Relaxed crystal structures

Na2TeO3 (P-3), relaxed in r2SCAN:
{"group": "P-3", "cell": {"a": 5.764, "c": 6.304}, "sites": [["Na", "1a", 0, 0, 0], ["Na", "1b", 0, 0, 0.5], ["Na", "2d", "1/3", "2/3", 0.6106], ["Te", "2d", "1/3", "2/3", 0.1286], ["O", "6g", 0.072, 0.3605, 0.2669]]}

Na2MoO4 (Pc), relaxed in r2SCAN:
{"group": "Pn", "cell": {"a": 7.068, "b": 6.47, "c": 5.689, "beta": 91.19}, "sites": [["Mo", "2a", 0, 0.8382, 0], ["Na", "2a", 0.247, 0.3389, 0.9867], ["Na", "2a", 0.4934, 0.8342, 0.9898], ["O", "2a", 0.1996, 0.6823, 0.9392], ["O", "2a", 0.7908, 0.7285, 0.8763], ["O", "2a", 0.0338, 0.0887, 0.8841], ["O", "2a", 0.474, 0.1462, 0.8072]]}

Na2TeO3 (P63), relaxed in r2SCAN:
{"group": "P6_3", "cell": {"a": 5.8, "c": 6.072}, "sites": [["Na", "2a", 0, 0, 0.017], ["Na", "2b", "1/3", "2/3", 0.6298], ["Te", "2b", "1/3", "2/3", 0.1343], ["O", "6c", 0.0707, 0.3663, 0.2836]]}

Na2TeO3 (Cmc21), relaxed in r2SCAN:
{"group": "Cmc2_1", "cell": {"a": 10.463, "b": 7.933, "c": 4.862}, "sites": [["Na", "8b", 0.1763, 0.3653, 0.082], ["Te", "4a", 0, 0.2034, 0.615], ["O", "8b", 0.1448, 0.3414, 0.5648], ["O", "4a", 0, 0.2084, 0.9981]]}

Na2TeO3 (P21), relaxed in r2SCAN:
{"group": "P2_1", "cell": {"a": 4.853, "b": 4.82, "c": 7.908, "beta": 107.59}, "sites": [["Na", "2a", 0.2513, 0.0758, 0.5058], ["Na", "2a", 0.5804, 0.082, 0.1586], ["Te", "2a", 0.1203, 0.6052, 0.2046], ["O", "2a", 0.2278, 0.5673, 0.453], ["O", "2a", 0.4904, 0.5773, 0.1738], ["O", "2a", 0.0923, 0.9951, 0.199]]}
